Relaxed structures from a DFT study of one In atom on free-standing pristine monolayer 1T-PtSe2

They can include metastable forms and reference structures, such as a clean host or a free molecule. Learned potentials proposed many of the starting structures, and made any amorphous part.

A slab (1 In, 16 Pt and 32 Se atoms, net moment 1 μB), relaxed in r2SCAN+rVV10:
49
Lattice="14.737 0 0 -7.3685 12.7626 0 0 0 17" pbc="T T F"
Se 4.653 2.693 6.118
Se 8.24 2.692 6.12
Se 6.444 5.832 6.119
Se 0.898 2.653 6.164
Se 11.992 2.655 6.165
Se -0.924 5.844 6.166
Se 2.76 5.856 6.152
Se 10.134 5.855 6.153
Se -2.759 9.042 6.156
Se 0.913 9.041 6.157
Se 4.603 9.052 6.159
Se 8.287 9.056 6.16
Se -4.612 12.231 6.157
Se -0.924 12.235 6.157
Se 2.763 12.231 6.155
Se 6.445 12.246 6.174
Pt -0.924 1.599 7.51
Pt 2.777 1.608 7.462
Pt 6.445 1.605 7.476
Pt 10.115 1.605 7.462
Pt 0.935 4.788 7.488
Pt 4.61 4.798 7.47
Pt 8.28 4.799 7.47
Pt 11.956 4.788 7.49
Pt -4.608 7.981 7.477
Pt -0.923 7.976 7.488
Pt 2.762 7.981 7.479
Pt 6.446 7.972 7.471
Pt -2.764 11.171 7.482
Pt 0.916 11.17 7.482
Pt 4.604 11.162 7.49
Pt 8.284 11.161 7.492
Se 4.609 0.544 8.797
Se 8.282 0.543 8.798
Se -0.923 3.748 8.84
Se 2.784 3.72 8.8
Se 6.446 3.736 8.796
Se 10.108 3.718 8.8
Se -2.775 6.918 8.811
Se 0.927 6.918 8.811
Se 4.608 6.916 8.802
Se 8.283 6.917 8.802
Se -4.605 10.102 8.808
Se -0.924 10.106 8.812
Se 2.758 10.103 8.808
Se 6.444 10.119 8.831
Se 0.922 0.507 8.855
Se 11.967 0.507 8.855
In 13.812 1.44 10.882

A slab (1 In, 16 Pt and 32 Se atoms, net moment 1 μB), relaxed in r2SCAN+rVV10:
49
Lattice="14.737 0 0 -7.3685 12.7626 0 0 0 17" pbc="T T F"
Se 0.894 2.65 6.086
Se 11.967 2.649 6.086
Se 4.636 2.678 6.06
Se 8.226 2.678 6.06
Se -0.938 5.844 6.089
Se 2.747 5.843 6.091
Se 6.431 5.787 6.06
Se 10.116 5.842 6.091
Se -2.778 9.031 6.089
Se 0.902 9.031 6.09
Se 4.585 9.043 6.087
Se 8.276 9.041 6.086
Se -4.629 12.214 6.086
Se -0.937 12.222 6.091
Se 2.754 12.214 6.087
Se 6.431 12.223 6.083
Pt 2.76 1.595 7.395
Pt 6.431 1.59 7.413
Pt 10.101 1.595 7.396
Pt 13.799 1.59 7.417
Pt 0.906 4.778 7.415
Pt 4.591 4.777 7.413
Pt 8.27 4.777 7.413
Pt 11.956 4.778 7.415
Pt -0.938 7.968 7.418
Pt 2.747 7.968 7.416
Pt 6.43 7.952 7.396
Pt 10.114 7.968 7.415
Pt -2.779 11.16 7.414
Pt 0.904 11.16 7.415
Pt 4.588 11.159 7.419
Pt 8.275 11.158 7.417
Se 4.589 0.531 8.732
Se 8.273 0.531 8.733
Se -0.937 3.717 8.743
Se 2.753 3.711 8.732
Se 6.431 3.714 8.743
Se 10.108 3.711 8.733
Se -2.782 6.903 8.743
Se 0.907 6.904 8.743
Se 4.595 6.901 8.733
Se 8.267 6.901 8.733
Se -4.62 10.095 8.744
Se -0.938 10.098 8.743
Se 2.745 10.095 8.744
Se 0.874 0.507 8.765
Se 11.987 0.508 8.766
Se 6.432 10.13 8.766
In 6.431 12.223 10.94

A slab (1 In, 16 Pt and 32 Se atoms, net moment 1 μB), relaxed in r2SCAN+rVV10:
49
Lattice="14.737 0 0 -7.3685 12.7626 0 0 0 17" pbc="T T F"
Se 8.304 2.713 6.118
Se 11.92 2.728 6.119
Se 10.126 5.834 6.117
Se 6.44 5.891 6.149
Se 0.921 2.703 6.152
Se 4.594 2.697 6.157
Se -0.927 5.893 6.156
Se 2.758 5.899 6.154
Se -2.766 9.089 6.155
Se 0.921 9.079 6.155
Se 4.61 9.089 6.165
Se 8.282 9.106 6.161
Se -4.62 12.267 6.169
Se -0.935 12.268 6.159
Se 2.758 12.269 6.152
Se 6.46 12.26 6.161
Pt -0.937 1.648 7.46
Pt 2.766 1.642 7.486
Pt 6.451 1.641 7.47
Pt 10.115 1.639 7.469
Pt -2.773 4.825 7.475
Pt 0.916 4.832 7.48
Pt 4.601 4.827 7.476
Pt 8.281 4.818 7.469
Pt -4.609 8.002 7.46
Pt -0.925 8.018 7.481
Pt 2.763 8.022 7.486
Pt 6.453 8.007 7.486
Pt -6.452 11.21 7.506
Pt -2.761 11.218 7.49
Pt 0.916 11.209 7.477
Pt 4.595 11.225 7.488
Se 4.587 0.57 8.829
Se 8.283 0.577 8.802
Se 11.966 0.598 8.799
Se -0.934 3.767 8.796
Se 2.761 3.77 8.805
Se 6.445 3.761 8.801
Se 10.119 3.76 8.796
Se -2.772 6.946 8.797
Se 4.605 6.947 8.808
Se 8.301 6.939 8.799
Se 0.918 6.957 8.81
Se -0.92 10.147 8.807
Se 6.425 10.135 8.837
Se 2.754 10.154 8.81
Se 0.94 0.593 8.85
Se -4.584 10.159 8.852
In -6.317 11.3 10.883

A slab (1 In, 16 Pt and 32 Se atoms, net moment 1 μB), relaxed in r2SCAN+rVV10:
49
Lattice="14.737 0 0 -7.3685 12.7626 0 0 0 17" pbc="T T F"
Se 8.263 2.682 6.294
Se 11.847 2.739 6.271
Se 6.447 5.818 6.298
Se 8.292 8.891 6.27
Se 4.556 9.006 6.33
Se 2.707 12.209 6.33
Se -0.915 5.815 6.444
Se 2.698 5.81 6.42
Se 10.121 5.846 6.352
Se 0.874 9.015 6.395
Se -2.792 9.066 6.443
Se -0.989 12.197 6.418
Se 6.41 12.213 6.375
Se 4.473 2.587 6.473
Se 0.999 2.545 6.715
Se -4.664 12.358 6.71
Pt 10.083 1.594 7.636
Pt 6.42 7.94 7.637
Pt 6.448 1.587 7.682
Pt 13.687 1.587 7.711
Pt 4.596 4.794 7.686
Pt 8.272 4.779 7.66
Pt 11.945 4.774 7.716
Pt -0.947 7.964 7.749
Pt 2.728 7.958 7.705
Pt 10.104 7.963 7.715
Pt 4.546 11.136 7.659
Pt 8.217 11.067 7.706
Pt 0.885 11.15 7.704
Pt 0.906 4.767 7.839
Pt -2.788 11.167 7.838
Pt 2.892 1.669 8.186
Se 8.283 0.536 8.991
Se 11.859 0.487 9.001
Se 6.449 3.725 8.992
Se 10.091 3.699 8.998
Se 4.603 6.911 8.995
Se 8.247 6.895 8.999
Se 6.353 10.035 9
Se 2.731 10.088 9.015
Se -0.995 3.678 9.093
Se -2.797 6.897 9.069
Se 0.9 6.93 9.082
Se -4.685 10.068 9.09
Se -0.918 10.08 9.082
Se 4.825 0.502 9.215
Se 2.844 3.926 9.218
In 0.448 0.265 9.371
Se 2.183 1.235 10.73

A slab (1 In, 16 Pt and 32 Se atoms, net moment 1 μB), relaxed in r2SCAN+rVV10:
49
Lattice="14.737 0 0 -7.3685 12.7626 0 0 0 17" pbc="T T F"
Pt 8.127 11.077 6.931
Se 8.383 8.703 6.967
Se 6.201 12.483 6.966
Se 4.574 2.63 7.138
Se 8.283 2.657 7.137
Se 2.764 5.858 7.145
Se 6.465 5.859 7.132
Se 0.927 9.04 7.146
Se 4.636 9.06 7.149
Se -0.964 12.221 7.138
Se 2.778 12.245 7.133
Se -4.5 12.295 7.055
Se 0.908 2.673 7.187
Se 11.979 2.683 7.177
Se 10.153 5.846 7.177
Se -0.918 5.854 7.186
Se -2.759 9.025 7.189
Pt 2.752 1.603 8.504
Pt 6.434 1.59 8.461
Pt 10.123 1.605 8.474
Pt -0.948 1.662 8.533
Pt -2.752 4.795 8.521
Pt 0.934 4.807 8.504
Pt 4.609 4.782 8.452
Pt 8.291 4.777 8.474
Pt -4.562 7.924 8.534
Pt -0.898 7.981 8.505
Pt 2.776 7.986 8.474
Pt 6.459 7.958 8.483
Pt -2.765 11.157 8.504
Pt 0.917 11.176 8.452
Pt 4.594 11.19 8.482
In 8.287 11.167 9.505
Se 4.601 0.532 9.809
Se 8.278 0.533 9.783
Se 11.951 0.549 9.824
Se 6.441 3.715 9.783
Se 10.123 3.72 9.818
Se 2.788 3.756 9.819
Se 0.949 6.931 9.819
Se 4.606 6.896 9.792
Se 8.29 6.888 9.824
Se -0.882 10.112 9.82
Se 2.748 10.117 9.793
Se -0.903 3.777 9.874
Se -2.709 6.904 9.875
Se 6.121 9.917 10.044
Se 0.905 0.901 10.068
Se -4.294 9.908 10.069

A slab (1 In, 16 Pt and 32 Se atoms, net moment 1 μB), relaxed in r2SCAN+rVV10:
49
Lattice="14.737 0 0 -7.3685 12.7626 0 0 0 17" pbc="T T F"
Se 4.603 2.64 6.117
Se 8.29 2.665 6.15
Se -4.559 12.264 6.118
Se -0.973 12.265 6.116
Se 0.916 2.665 6.15
Se 11.972 2.652 6.163
Se -0.929 5.851 6.153
Se 2.761 5.864 6.157
Se 6.445 5.863 6.156
Se 10.135 5.851 6.154
Se -2.765 9.045 6.155
Se 0.922 9.04 6.154
Se 8.285 9.04 6.152
Se 4.603 9.055 6.169
Se 2.781 12.226 6.161
Se 6.424 12.226 6.161
Pt -0.908 1.597 7.486
Pt 2.768 1.609 7.468
Pt 6.439 1.608 7.468
Pt 10.114 1.597 7.486
Pt 0.92 4.791 7.475
Pt 4.603 4.782 7.469
Pt 8.287 4.791 7.475
Pt 11.972 4.785 7.485
Pt -4.605 7.98 7.48
Pt -0.925 7.98 7.48
Pt 2.764 7.971 7.489
Pt 6.444 7.971 7.487
Pt -6.435 11.178 7.459
Pt -2.765 11.177 7.474
Pt 0.904 11.179 7.459
Pt 4.603 11.171 7.506
Se 0.94 0.529 8.798
Se 4.603 0.546 8.795
Se 8.266 0.53 8.798
Se 11.971 0.557 8.836
Se -0.914 3.727 8.808
Se 2.765 3.726 8.8
Se 6.441 3.726 8.799
Se 10.12 3.727 8.808
Se -2.765 6.915 8.809
Se 0.916 6.912 8.806
Se 4.604 6.931 8.829
Se 8.29 6.912 8.805
Se -4.601 10.115 8.796
Se -0.929 10.115 8.796
Se 2.759 10.078 8.851
Se 6.448 10.078 8.851
In 4.603 11.004 10.884

A slab (1 In, 16 Pt and 32 Se atoms, net moment 1 μB), relaxed in r2SCAN+rVV10:
49
Lattice="14.737 0 0 -7.3685 12.7626 0 0 0 17" pbc="T T F"
Pt 4.765 11.079 6.931
Se 4.507 8.708 6.969
Se 6.693 12.484 6.963
Se 8.318 2.629 7.137
Se 4.609 2.657 7.136
Se 6.425 5.859 7.132
Se 10.127 5.858 7.144
Se -2.773 9.04 7.145
Se 8.255 9.06 7.148
Se -4.623 12.245 7.131
Se -0.882 12.22 7.138
Se 2.652 12.292 7.055
Se 0.912 2.683 7.176
Se 11.983 2.672 7.187
Se 2.738 5.846 7.176
Se -0.929 5.853 7.185
Se 0.913 9.025 7.188
Pt 2.769 1.605 8.473
Pt 6.456 1.59 8.461
Pt 10.139 1.602 8.503
Pt -0.898 1.663 8.532
Pt 0.906 4.795 8.52
Pt 4.6 4.777 8.473
Pt 8.282 4.781 8.451
Pt 11.957 4.806 8.504
Pt 2.716 7.924 8.533
Pt -0.948 7.98 8.504
Pt 6.431 7.959 8.482
Pt 10.115 7.986 8.472
Pt -6.439 11.19 8.481
Pt -2.763 11.176 8.451
Pt 0.917 11.156 8.504
In 4.604 11.168 9.507
Se 0.94 0.548 9.822
Se 4.613 0.533 9.783
Se 8.29 0.531 9.809
Se 2.768 3.72 9.817
Se 6.45 3.715 9.782
Se 10.103 3.755 9.818
Se -2.795 6.93 9.818
Se 4.6 6.888 9.823
Se 8.284 6.896 9.791
Se -4.594 10.116 9.791
Se -0.966 10.11 9.82
Se -0.943 3.776 9.873
Se 0.863 6.904 9.874
Se 6.771 9.918 10.043
Se 11.986 0.903 10.068
Se 2.448 9.908 10.069

A slab (1 In, 16 Pt and 32 Se atoms, net moment 1 μB), relaxed in r2SCAN+rVV10:
49
Lattice="14.737 0 0 -7.3685 12.7626 0 0 0 17" pbc="T T F"
In 4.753 11.091 6.115
Se 0.913 2.67 8.206
Se 4.601 2.661 8.193
Se 8.289 2.669 8.194
Se 11.985 2.676 8.204
Se 6.446 5.847 8.197
Se -0.935 5.857 8.206
Se 2.749 5.85 8.206
Se 10.128 5.856 8.202
Se -2.77 9.039 8.203
Se 0.911 9.02 8.205
Se 4.625 9.027 8.151
Se 8.272 9.05 8.174
Se -4.604 12.233 8.197
Se -0.931 12.226 8.195
Se 2.74 12.244 8.166
Se 6.469 12.22 8.152
Pt -0.925 1.614 9.543
Pt 2.76 1.599 9.522
Pt 6.446 1.596 9.517
Pt 10.136 1.61 9.516
Pt 0.911 4.791 9.527
Pt 4.6 4.786 9.522
Pt 8.284 4.789 9.527
Pt 11.964 4.799 9.534
Pt -4.603 7.975 9.534
Pt -0.938 7.978 9.534
Pt 2.745 7.97 9.543
Pt 6.451 7.976 9.514
Pt -6.445 11.163 9.515
Pt -2.769 11.169 9.527
Pt 0.91 11.155 9.516
Pt 4.6 11.17 9.497
Se 0.919 0.529 10.849
Se 4.605 0.538 10.849
Se 8.294 0.529 10.839
Se 11.965 0.512 10.842
Se 2.757 3.725 10.847
Se 6.442 3.719 10.849
Se 4.606 6.916 10.849
Se 8.275 6.921 10.845
Se -4.619 10.111 10.846
Se 2.776 10.12 10.842
Se 6.433 10.112 10.833
Se 10.123 3.724 10.852
Se -0.927 3.783 10.885
Se -2.748 6.904 10.885
Se 0.865 6.887 10.885
Se -0.927 10.109 10.853

A slab (1 In, 16 Pt and 32 Se atoms, net moment 1 μB), relaxed in r2SCAN+rVV10:
49
Lattice="14.737 0 0 -7.3685 12.7626 0 0 0 17" pbc="T T F"
Se 4.627 2.701 6.122
Se 8.242 2.687 6.121
Se 6.421 5.809 6.121
Se 0.888 2.675 6.154
Se 11.953 2.67 6.16
Se -0.948 5.872 6.157
Se 2.737 5.865 6.158
Se 10.108 5.864 6.153
Se -2.801 9.062 6.168
Se 0.888 9.052 6.157
Se 4.575 9.061 6.155
Se 8.265 9.078 6.164
Se -4.65 12.232 6.164
Se -0.947 12.243 6.153
Se 2.743 12.242 6.16
Se 6.431 12.24 6.173
Pt 2.748 1.62 7.461
Pt 6.432 1.612 7.472
Pt 10.096 1.616 7.473
Pt 13.78 1.614 7.49
Pt 0.894 4.805 7.483
Pt 4.583 4.799 7.478
Pt 8.267 4.791 7.472
Pt 11.946 4.801 7.479
Pt -0.953 7.995 7.489
Pt 2.734 7.991 7.483
Pt 6.418 7.976 7.461
Pt 10.094 7.979 7.489
Pt -2.784 11.199 7.49
Pt 0.894 11.183 7.479
Pt 4.571 11.189 7.491
Pt 8.263 11.183 7.511
Se 11.959 0.541 8.831
Se 4.582 0.571 8.802
Se 8.264 0.551 8.804
Se -0.951 3.743 8.808
Se 2.744 3.739 8.798
Se 6.429 3.733 8.799
Se 10.102 3.734 8.804
Se -2.795 6.921 8.812
Se 0.892 6.929 8.812
Se 4.581 6.92 8.799
Se 8.245 6.913 8.802
Se -4.614 10.109 8.843
Se -0.943 10.127 8.812
Se 2.73 10.12 8.809
Se 0.872 0.567 8.853
Se 6.393 10.129 8.852
In 8.124 11.266 10.879

A slab (1 In, 16 Pt and 32 Se atoms, net moment 1 μB), relaxed in r2SCAN+rVV10:
49
Lattice="14.737 0 0 -7.3685 12.7626 0 0 0 17" pbc="T T F"
Se 4.785 2.736 6.208
Se 8.316 8.874 6.209
Se -4.545 12.2 6.193
Se 0.997 2.738 6.268
Se 2.793 5.811 6.274
Se 6.51 5.804 6.299
Se -2.733 9.013 6.3
Se 0.94 9.039 6.302
Se 4.658 9.05 6.275
Se 6.432 12.133 6.284
Se -0.872 12.232 6.305
Se 8.389 2.658 6.415
Se -0.944 5.833 6.418
Se 10.187 5.768 6.413
Se 2.784 12.272 6.433
Se 12.162 2.56 6.939
Pt 2.867 1.604 7.475
Pt -6.391 11.066 7.479
Pt 6.469 1.592 7.644
Pt 4.636 4.77 7.626
Pt -4.587 7.972 7.635
Pt 2.798 7.965 7.591
Pt 6.483 7.965 7.613
Pt -2.737 11.161 7.59
Pt 0.957 4.803 7.679
Pt 8.313 4.777 7.721
Pt -0.899 7.991 7.665
Pt 4.621 11.132 7.695
Pt 0.93 11.154 7.67
Pt 10.088 1.554 7.884
Pt -2.738 4.865 7.883
In 0.42 0.831 8.177
Se 4.57 0.526 8.892
Se 2.807 3.653 8.917
Se 4.625 6.912 8.937
Se -4.603 10.144 8.896
Se 6.54 10.096 8.926
Se 6.443 3.71 8.999
Se 0.985 6.95 8.967
Se 8.302 6.934 8.99
Se 2.769 10.038 8.975
Se -0.924 10.115 8.973
Se 8.18 0.473 9.062
Se -2.763 7.05 9.052
Pt 13.11 2.024 9.212
Se 10.088 3.757 9.177
Se 11.58 0.157 9.38
Se -0.79 4.256 9.362
Se -0.405 0.733 10.807

A slab (1 In, 16 Pt and 32 Se atoms, net moment 1 μB), relaxed in r2SCAN+rVV10:
49
Lattice="14.737 0 0 -7.3685 12.7626 0 0 0 17" pbc="T T F"
Se 4.591 8.671 6.931
Se 6.76 12.428 6.931
Se 2.438 12.419 6.956
Se 0.978 2.669 7.126
Se 2.783 5.795 7.126
Se 4.635 2.641 7.18
Se 8.293 2.677 7.207
Se 11.977 2.685 7.176
Se 6.474 5.817 7.179
Se -0.927 5.853 7.182
Se 10.128 5.858 7.216
Se -2.772 9.04 7.216
Se 0.9 9.024 7.176
Se 8.287 9.041 7.19
Se -4.564 12.224 7.18
Se -0.935 12.219 7.207
In 4.604 11.168 7.494
Pt -0.876 1.65 8.466
Pt 2.788 1.592 8.495
Pt 6.463 1.587 8.526
Pt 10.146 1.615 8.517
Pt -2.759 4.796 8.526
Pt 0.934 4.778 8.48
Pt 4.621 4.766 8.495
Pt 8.295 4.791 8.548
Pt 2.739 7.91 8.466
Pt -0.928 7.968 8.526
Pt 6.438 7.97 8.495
Pt 10.121 7.983 8.538
Pt 0.912 11.145 8.517
Pt -6.446 11.178 8.496
Pt -2.765 11.159 8.548
Se 0.927 0.548 9.812
Se -0.898 3.727 9.824
Se 2.769 3.719 9.814
Se 0.929 6.891 9.824
Se 4.594 6.899 9.811
Se 4.614 0.533 9.854
Se 8.322 0.513 9.85
Se 6.451 3.715 9.854
Se 10.152 3.714 9.867
Se -2.768 6.916 9.863
Se 8.26 6.943 9.861
Se 6.555 10.041 9.944
Se -4.646 10.114 9.861
Se -0.904 10.09 9.867
Se 12.07 0.87 10.034
Se 2.52 9.852 10.033
Pt 4.446 11.26 10.069

A slab (16 Pt and 32 Se atoms), relaxed in r2SCAN+rVV10:
48
Lattice="14.737 0 0 -7.3685 12.7626 0 0 0 17" pbc="T T F"
Se 8.287 8.812 6.988
Pt -6.449 11.169 7.045
Se -4.409 12.347 6.987
Se 6.247 12.346 6.987
Se 0.919 2.643 7.205
Se 4.606 2.645 7.199
Se 11.969 2.645 7.199
Se 8.288 2.66 7.228
Se -0.922 5.852 7.219
Se 2.76 5.852 7.219
Se 6.46 5.856 7.199
Se 10.115 5.856 7.199
Se -2.779 9.049 7.206
Se 0.919 9.039 7.219
Se 4.618 9.05 7.207
Se -0.935 12.241 7.199
Se 2.774 12.242 7.2
Pt -0.906 1.567 8.542
Pt 2.744 1.568 8.542
Pt 6.439 1.593 8.547
Pt 10.136 1.593 8.547
Pt -2.763 4.788 8.537
Pt 0.919 4.775 8.54
Pt 4.601 4.788 8.537
Pt 8.288 4.794 8.547
Pt -4.624 8.008 8.543
Pt -0.933 7.984 8.541
Pt 2.772 7.984 8.541
Pt 6.462 8.007 8.544
Pt -2.8 11.168 8.542
Pt 0.919 11.166 8.537
Pt 4.638 11.168 8.543
Se 4.587 0.524 9.87
Se 8.287 0.526 9.864
Se 11.989 0.523 9.87
Se -0.914 3.701 9.866
Se 2.753 3.702 9.866
Se 6.439 3.727 9.864
Se 10.136 3.727 9.864
Se -2.78 6.932 9.866
Se 0.919 6.914 9.867
Se 4.618 6.932 9.867
Se 8.288 6.933 9.871
Se -0.946 10.109 9.867
Se 2.784 10.109 9.867
Se 0.919 0.812 10.011
Se -4.364 9.964 10.012
Se 6.203 9.964 10.013
